Relaxed crystal structures

PbVTeO6 (P-31c), relaxed in r2SCAN+U:
{"group": "P-31c", "cell": {"a": 5.187, "c": 10.699}, "sites": [["Pb", "2b", 0, 0, 0], ["V", "2c", "1/3", "2/3", 0.25], ["Te", "2d", "2/3", "1/3", 0.25], ["O", "12i", 0.0007, 0.3896, 0.6488]]}
